Relaxed point defects in HgBeTe2 (I-42d)

Each is one defect in a periodic cell, named by the atoms that it adds and removes. Nearby atoms may have rearranged, and its site needn't be the most stable one. Unless it was free, the lattice is the bulk crystal's, which may come from another functional.

Ge in place of one Te atom (Be12GeHg12Te23, charge -2), loosely relaxed in r2SCAN+rVV10:
48
Lattice="3.0634 -9.1902 -5.9018 3.0634 9.1902 -5.9018 9.1902 -3.0634 5.9018" pbc="T T T"
Hg 6.041 -3.013 -8.869
Te 4.57 -4.908 -7.381
Te 7.648 -1.199 -7.402
Te 4.618 1.25 -7.445
Be 6.073 -6.183 -5.907
Hg 9.135 -3.048 -5.857
Be 6.081 0.004 -5.947
Hg 3.091 3.008 -5.906
Hg 3.016 -3.124 -5.809
Hg 3.397 -8.978 -5.526
Ge 5.244 -7.651 -4.451
Te 13.441 -4.543 -4.502
Te 7.334 1.531 -4.462
Te 7.3 -4.607 -4.421
Te 4.895 -1.517 -4.43
Te 11.032 -1.524 -4.43
Te 4.887 4.62 -4.431
Hg 3.412 -6.345 -3.332
Be 6.085 -9.118 -3.002
Be 6.121 3.064 -2.996
Hg 9.154 -6.123 -2.911
Be 6.096 -3.057 -2.936
Be 12.251 -3.077 -2.948
Hg 3.015 -0.04 -2.875
Hg 9.185 0.02 -2.949
Te 7.643 -7.996 -1.454
Te 4.54 -4.257 -1.507
Te 10.727 -4.29 -1.454
Te 1.461 -1.869 -1.461
Te 7.645 -1.833 -1.474
Te 10.717 1.85 -1.461
Te 4.6 1.865 -1.512
Te 7.626 4.298 -1.492
Te 10.755 -10.433 -1.425
Hg 6.098 -6.074 -0.086
Be 9.21 -9.178 -0.018
Be 3.045 -3.058 -0.044
Be 9.176 -3.069 -0.005
Hg 6.066 -0.004 0.031
Be 9.156 3.077 -0.017
Te 7.96 -4.593 1.468
Te 4.233 -1.552 1.495
Te 10.377 -1.534 1.489
Te 7.944 1.546 1.467
Te 10.395 -7.733 1.551
Be 9.187 -6.142 2.924
Hg 6.14 -3.009 2.972
Be 9.133 0.001 2.958

Ge in place of one Te atom (Be12GeHg12Te23, charge +2), loosely relaxed in r2SCAN+rVV10:
48
Lattice="3.0634 -9.1902 -5.9018 3.0634 9.1902 -5.9018 9.1902 -3.0634 5.9018" pbc="T T T"
Hg 6.219 -2.948 -9.096
Be 9.417 -0.425 -8.495
Te 4.663 1.218 -7.433
Te 7.639 -1.329 -7.277
Te 4.51 -4.995 -7.248
Be 6.494 -5.801 -6.239
Be 6.146 0.02 -5.893
Be 12.133 0.1 -5.911
Hg 3.089 2.983 -5.903
Be 6.185 5.977 -5.859
Hg 9.214 3.038 -5.793
Hg 9.246 -3.161 -5.747
Ge 3.539 -6.918 -5.364
Te 13.543 -4.513 -4.515
Te 4.926 -1.515 -4.424
Te 11.055 -1.511 -4.412
Te 7.369 1.491 -4.387
Te 4.934 4.49 -4.384
Te 7.299 -4.686 -4.331
Hg 2.905 -5.945 -2.985
Be 12.304 -3.059 -2.984
Hg 3.013 -0.041 -2.978
Hg 9.298 -6.139 -2.939
Be 6.077 -3.071 -2.947
Hg 9.203 -0.033 -2.885
Be 6.167 2.99 -2.909
Be 12.121 3.111 -2.893
Hg 9.139 6.085 -2.911
Te 7.601 -7.924 -1.528
Te 4.631 -4.392 -1.472
Te 10.747 -4.239 -1.495
Te 1.674 -2.084 -1.542
Te 7.631 -1.886 -1.472
Te 4.635 1.744 -1.48
Te 10.729 1.807 -1.418
Te 7.662 4.24 -1.425
Te 10.719 -10.288 -1.342
Be 9.186 -3.066 -0.014
Be 9.248 3.065 0.018
Hg 12.171 -6.031 0.13
Hg 0.768 -0.15 0.116
Hg 6.233 -0.018 0.065
Te 10.183 -7.508 1.454
Te 7.952 -4.521 1.524
Te 10.384 -1.555 1.493
Te 4.257 -1.52 1.46
Te 8.034 1.55 1.488
Be 9.151 -0.031 2.939

Ge in place of one Te atom (Be12GeHg12Te23, charge +4), relaxed in r2SCAN+rVV10:
48
Lattice="3.0634 -9.1902 -5.9018 3.0634 9.1902 -5.9018 9.1902 -3.0634 5.9018" pbc="T T T"
Hg 6.389 -2.859 -9.086
Be 9.496 -0.418 -8.421
Hg 5.925 3.25 -8.337
Te 4.537 -4.897 -7.34
Te 4.601 1.113 -7.347
Te 7.693 -1.298 -7.229
Be 6.493 -5.738 -6.27
Be 12.213 0 -5.883
Hg 3.087 3.039 -5.883
Hg 3.085 -2.763 -5.845
Be 6.178 0.004 -5.844
Hg 9.219 2.991 -5.766
Be 6.155 6.1 -5.81
Hg 9.253 -3.191 -5.745
Ge 3.301 -6.425 -5.397
Te 4.971 -1.49 -4.357
Te 11.07 -1.531 -4.412
Te 7.37 1.5 -4.367
Te 4.958 4.52 -4.401
Te 7.307 -4.704 -4.329
Te 13.391 -4.703 -4.317
Hg 9.036 5.831 -3.196
Hg 9.285 -6.207 -3.004
Be 6.14 -3.07 -2.956
Be 12.232 -3.046 -2.952
Hg 3.08 0.085 -3.006
Hg 9.229 -0.02 -2.909
Be 6.169 3.011 -2.898
Be 12.302 3.092 -2.84
Te 10.766 -10.415 -1.477
Te 7.695 -7.941 -1.454
Te 10.678 -4.271 -1.537
Te 7.674 -1.88 -1.486
Te 1.676 -1.846 -1.473
Te 4.655 1.785 -1.45
Te 10.793 1.818 -1.466
Te 4.692 -4.259 -1.382
Te 7.678 4.214 -1.408
Hg 11.898 5.651 -0.317
Be 9.197 -3.073 -0.027
Hg 6.236 -0.039 0.012
Be 9.234 2.969 -0.007
Te 10.464 -7.632 1.415
Te 10.422 -1.562 1.432
Te 8.085 -4.647 1.478
Te 4.292 -1.48 1.489
Te 8.026 1.476 1.469
Be 9.246 -0.059 2.884

Ge in place of one Te atom (Be12GeHg12Te23, charge +3, atomic moments summing to 0.6 μB), relaxed in r2SCAN+rVV10:
48
Lattice="3.0634 -9.1902 -5.9018 3.0634 9.1902 -5.9018 9.1902 -3.0634 5.9018" pbc="T T T"
Hg 6.314 -2.967 -9.036
Hg 5.954 3.214 -8.796
Be 9.455 -0.416 -8.481
Te 4.651 1.204 -7.399
Te 7.666 -1.301 -7.261
Te 4.489 -5.039 -7.217
Be 6.527 -5.765 -6.242
Be 6.16 0.028 -5.875
Hg 3.069 3.018 -5.895
Be 6.167 6.047 -5.852
Hg 3.043 -2.898 -5.816
Hg 9.171 3.055 -5.809
Hg 9.261 -3.157 -5.743
Hg 3.341 8.863 -5.669
Ge 3.453 -6.931 -5.424
Te 13.447 -4.648 -4.357
Te 4.943 -1.493 -4.408
Te 11.086 -1.509 -4.424
Te 7.384 1.493 -4.38
Te 4.954 4.498 -4.406
Te 7.323 -4.673 -4.326
Hg 9.297 -6.161 -2.951
Be 6.1 -3.057 -2.957
Hg 3.049 0.038 -3
Hg 9.134 5.982 -3.02
Be 12.273 -3.027 -2.942
Hg 9.231 -0.038 -2.905
Be 6.183 3 -2.915
Be 12.217 3.102 -2.871
Te 7.609 -7.903 -1.504
Te 4.613 -4.336 -1.484
Te 10.726 -4.242 -1.504
Te 1.667 -1.921 -1.49
Te 7.65 -1.876 -1.484
Te 4.659 1.774 -1.474
Te 10.758 1.82 -1.451
Te 10.688 -10.34 -1.426
Te 7.668 4.245 -1.426
Be 9.098 -9.102 -0.027
Be 9.191 -3.063 -0.025
Hg 6.245 -0.014 0.033
Be 9.236 3.028 -0.023
Te 10.287 -7.525 1.419
Te 8.009 -4.591 1.474
Te 4.29 -1.51 1.465
Te 10.388 -1.548 1.468
Te 8.036 1.541 1.474
Be 9.158 -0.042 2.913

Ge in place of one Te atom (Be24GeHg24Te47), relaxed in r2SCAN+rVV10:
96
Lattice="-9.1902 -9.1902 -5.9018 9.1902 -9.1902 -5.9018 6.1268 -6.1268 11.8035" pbc="T T T"
Hg 0.095 -17.9 -11.436
Hg 0.134 -15.751 -9.21
Te 1.475 -13.659 -7.55
Te 1.529 -19.559 -7.37
Te -4.645 -13.403 -7.363
Be -0.008 -12.359 -5.994
Hg 3.066 -15.268 -5.877
Be -6.155 -12.157 -5.864
Be 6.125 -12.233 -5.885
Hg 3.055 -9.193 -5.893
Te 1.201 -10.794 -4.49
Te 7.344 -10.635 -4.463
Te 4.918 -19.915 -4.429
Te 1.203 -16.834 -4.424
Te -1.227 -13.797 -4.446
Te 4.927 -13.771 -4.403
Te -4.901 -10.644 -4.4
Ge -6.847 -7.654 -4.422
Te -1.198 -7.652 -4.426
Te 4.892 -7.649 -4.43
Hg 3.065 -18.368 -2.961
Hg 9.167 -12.185 -2.988
Be 0.002 -9.229 -2.987
Be -0.016 -15.32 -2.947
Be 6.138 -15.326 -2.937
Hg -3.054 -12.254 -2.946
Hg 3.048 -12.252 -2.934
Be 6.099 -9.198 -2.936
Be -6.111 -9.095 -2.869
Hg -3.016 -6.12 -2.903
Hg 3.058 -6.112 -2.945
Te 4.549 -22.638 -1.481
Te -1.557 -16.511 -1.469
Te 4.611 -16.546 -1.46
Te 1.529 -14.119 -1.474
Te 7.683 -14.09 -1.496
Te -1.515 -10.407 -1.478
Te 4.571 -10.402 -1.47
Te 1.523 -7.995 -1.501
Te 7.632 -7.979 -1.477
Te -4.551 -7.949 -1.405
Te -1.513 -4.247 -1.436
Be 3.075 -15.319 -0.001
Be 9.19 -15.313 0.002
Hg 0.006 -12.266 0.006
Hg 6.141 -12.248 -0.034
Hg 12.226 -12.237 -0.002
Be -3.027 -9.198 0.028
Be 3.046 -9.185 -0.004
Be 9.173 -9.175 0.004
Hg 0.031 -6.135 0.02
Hg 6.096 -6.1 -0.046
Hg 6.094 -18.433 0.051
Te 4.273 -19.984 1.524
Te 1.854 -16.863 1.458
Te 7.983 -16.868 1.463
Te -1.857 -13.788 1.48
Te 4.31 -13.786 1.463
Te 10.384 -13.778 1.488
Te 1.852 -10.715 1.48
Te 7.964 -10.715 1.47
Te -1.823 -7.664 1.495
Te 4.257 -7.64 1.46
Te 1.848 -4.557 1.484
Be 9.17 -18.46 2.913
Be 3.055 -18.394 2.944
Hg -0.004 -15.37 2.935
Hg 6.159 -15.315 2.949
Be 3.109 -12.245 2.924
Hg 6.122 -9.16 2.929
Hg 12.203 -15.337 2.986
Be -3.083 -12.26 2.954
Be 9.168 -12.239 2.956
Hg -0.006 -9.22 2.994
Be 3.053 -6.113 2.953
Te 1.583 -13.489 4.349
Te 4.61 -17.194 4.396
Te 10.672 -17.221 4.428
Te -1.541 -11.075 4.439
Te 4.619 -11.026 4.427
Te 10.691 -11.015 4.414
Te 1.533 -7.342 4.437
Te 4.578 -4.898 4.424
Te 7.652 -13.442 4.454
Be 0.023 -12.353 5.82
Hg 3.107 -15.313 5.861
Be 6.139 -12.205 5.947
Be 12.218 -12.218 5.885
Hg 3.071 -9.203 5.905
Hg 9.158 -9.184 5.897
Be 6.104 -6.106 5.91
Te 1.22 -10.799 7.362
Te 4.891 -7.632 7.401
Te 7.325 -10.64 7.46
Be 6.111 -9.069 8.952
Te 7.58 -7.761 10.524

Ge in place of one Te atom (Be24GeHg24Te47, charge -1, atomic moments summing to 0.6 μB), relaxed in r2SCAN+rVV10:
96
Lattice="-9.1902 -9.1902 -5.9018 9.1902 -9.1902 -5.9018 6.1268 -6.1268 11.8035" pbc="T T T"
Hg 0.187 -18.003 -11.428
Hg 0.204 -15.693 -9.236
Te 1.472 -13.554 -7.49
Te 1.516 -19.575 -7.391
Te -4.615 -13.446 -7.37
Hg -3.055 -15.316 -5.946
Hg 3.056 -15.262 -5.928
Be 0.01 -12.305 -5.947
Be -6.144 -12.218 -5.9
Be 6.13 -12.241 -5.894
Hg 3.067 -9.194 -5.9
Te 1.21 -10.75 -4.454
Te 7.332 -10.649 -4.483
Te 4.917 -19.919 -4.434
Te 1.217 -16.838 -4.435
Te -1.205 -13.801 -4.437
Te 4.924 -13.783 -4.414
Te -4.912 -10.701 -4.422
Ge -6.924 -7.66 -4.425
Te -1.216 -7.66 -4.433
Te 4.91 -7.661 -4.431
Hg 3.068 -18.373 -2.967
Hg -3.065 -12.262 -2.988
Hg 9.155 -12.189 -3.011
Be -0.002 -9.203 -2.967
Be -6.137 -9.128 -2.95
Hg 3.074 -6.125 -2.959
Be 0.001 -15.327 -2.948
Be 6.132 -15.326 -2.937
Hg 3.057 -12.255 -2.947
Be 6.122 -9.208 -2.934
Hg -3.071 -6.139 -2.933
Te 4.602 -22.654 -1.451
Te 4.613 -16.552 -1.455
Te -1.542 -16.527 -1.473
Te 1.533 -14.114 -1.473
Te 7.682 -14.094 -1.498
Te -1.527 -10.411 -1.483
Te 4.578 -10.405 -1.467
Te 1.527 -7.981 -1.491
Te 7.664 -7.974 -1.496
Te -1.529 -4.27 -1.47
Te -4.582 -7.979 -1.435
Be 3.064 -21.421 -0.008
Be -3.068 -15.304 0.004
Be 3.07 -15.328 -0.002
Be 9.195 -15.317 -0.005
Hg -0.006 -12.257 0.002
Hg 6.141 -12.257 -0.023
Hg 12.216 -12.237 -0.02
Be -3.044 -9.189 0.016
Be 3.052 -9.183 0.001
Be 9.172 -9.186 -0.002
Hg 0.013 -6.119 0.002
Hg 6.08 -18.453 0.066
Te 4.27 -19.99 1.546
Te 1.854 -16.859 1.472
Te 7.981 -16.866 1.454
Te -1.848 -13.795 1.486
Te 4.293 -13.791 1.464
Te 10.4 -13.797 1.491
Te 1.847 -10.715 1.475
Te 7.971 -10.722 1.48
Te -1.832 -7.659 1.485
Te 4.273 -7.642 1.461
Te 1.847 -4.576 1.48
Be 3.066 -18.398 2.946
Be 9.175 -18.413 2.948
Hg 6.144 -15.334 2.939
Be 3.082 -12.255 2.931
Hg 6.109 -9.183 2.947
Hg -0.011 -15.369 2.976
Hg 12.262 -15.316 2.992
Be -3.079 -12.257 2.961
Be 9.18 -12.259 2.957
Hg -0.016 -9.216 2.991
Be 3.062 -6.116 2.951
Te 4.599 -17.179 4.418
Te 10.704 -17.188 4.422
Te 1.546 -13.465 4.379
Te 7.649 -13.465 4.439
Te -1.544 -11.064 4.447
Te 4.593 -11.034 4.43
Te 10.714 -11.036 4.416
Te 1.538 -7.342 4.422
Te 4.589 -4.906 4.43
Hg 3.055 -15.311 5.87
Be -0.01 -12.32 5.898
Be 6.124 -12.238 5.918
Hg 3.06 -9.184 5.934
Hg 9.186 -9.195 5.895
Te 1.214 -10.74 7.368
Te 7.336 -10.695 7.408
Te 4.919 -7.641 7.39
Be 6.136 -9.138 8.903
Te 7.595 -7.884 10.447

Ge in place of one Te atom (Be24GeHg24Te47, charge +1, atomic moments summing to 0.6 μB), relaxed in r2SCAN+rVV10:
96
Lattice="-9.1902 -9.1902 -5.9018 9.1902 -9.1902 -5.9018 6.1268 -6.1268 11.8035" pbc="T T T"
Hg 0.077 -17.944 -11.408
Hg 0.127 -15.741 -9.222
Te 1.474 -13.643 -7.553
Te 1.517 -19.55 -7.393
Te -4.642 -13.399 -7.37
Be -0.018 -12.346 -5.996
Be -0.018 -18.35 -5.91
Hg 3.043 -15.255 -5.885
Be -6.154 -12.169 -5.869
Be 6.118 -12.231 -5.891
Hg 3.046 -9.196 -5.899
Te -1.228 -13.796 -4.453
Te 1.188 -10.78 -4.501
Te 4.907 -19.903 -4.433
Te 1.208 -16.833 -4.428
Te 4.906 -13.76 -4.411
Te -4.894 -10.666 -4.411
Te 7.34 -10.646 -4.447
Ge -6.901 -7.657 -4.438
Te 4.882 -7.652 -4.427
Te -1.2 -7.646 -4.434
Hg 3.062 -18.369 -2.951
Be -0.02 -15.317 -2.951
Hg 9.155 -12.22 -2.98
Be 0.004 -9.218 -2.996
Hg 3.056 -6.097 -2.958
Be 6.108 -15.318 -2.937
Hg -3.038 -12.261 -2.937
Hg 3.02 -12.238 -2.943
Be -6.057 -9.177 -2.875
Be 6.087 -9.197 -2.93
Hg -3.016 -6.116 -2.936
Te 4.557 -22.657 -1.458
Te -1.557 -16.512 -1.47
Te 4.591 -16.541 -1.457
Te 1.518 -14.106 -1.475
Te 7.66 -14.096 -1.49
Te -1.52 -10.391 -1.481
Te 4.562 -10.409 -1.461
Te 1.521 -7.985 -1.506
Te 7.623 -7.962 -1.486
Te -4.565 -7.929 -1.43
Te -1.531 -4.244 -1.444
Be -3.08 -15.29 0.01
Be 3.05 -15.315 0.003
Be 9.183 -15.311 -0.001
Hg 0.001 -12.259 0.015
Hg 6.13 -12.249 -0.01
Hg 12.223 -12.237 0.004
Be -3.035 -9.194 0.019
Be 3.036 -9.176 -0.001
Hg 0.013 -6.133 -0.015
Hg 6.087 -6.091 -0.034
Hg 6.078 -18.411 0.053
Te 4.277 -19.983 1.527
Te 1.833 -16.857 1.467
Te 7.978 -16.86 1.464
Te -1.861 -13.775 1.487
Te 4.284 -13.789 1.466
Te 10.389 -13.779 1.488
Te 1.834 -10.709 1.493
Te 7.968 -10.709 1.463
Te -1.845 -7.644 1.491
Te 4.256 -7.64 1.462
Te 1.839 -4.564 1.471
Be 3.052 -18.386 2.946
Be 9.168 -18.445 2.911
Hg -0.027 -15.359 2.941
Hg 6.152 -15.302 2.949
Be 3.1 -12.236 2.932
Hg 6.125 -9.158 2.925
Be 3.047 -6.109 2.941
Hg 12.209 -15.341 2.995
Be -3.093 -12.267 2.965
Be 9.171 -12.24 2.955
Hg -0.041 -9.214 2.983
Te 4.602 -17.18 4.395
Te 10.668 -17.215 4.429
Te 1.574 -13.494 4.376
Te 7.651 -13.439 4.449
Te 4.615 -11.029 4.426
Te 10.701 -11.019 4.419
Te 1.517 -7.338 4.424
Te 4.572 -4.889 4.423
Te -1.565 -11.077 4.463
Be 0.077 -12.277 5.832
Hg 3.111 -15.318 5.877
Be 6.138 -12.201 5.942
Be 12.221 -12.231 5.897
Hg 3.102 -9.158 5.863
Hg 9.15 -9.193 5.89
Te 1.234 -10.761 7.355
Te 4.903 -7.621 7.405
Te 7.316 -10.643 7.454
Be 6.103 -9.083 8.949
Te 7.584 -7.77 10.518
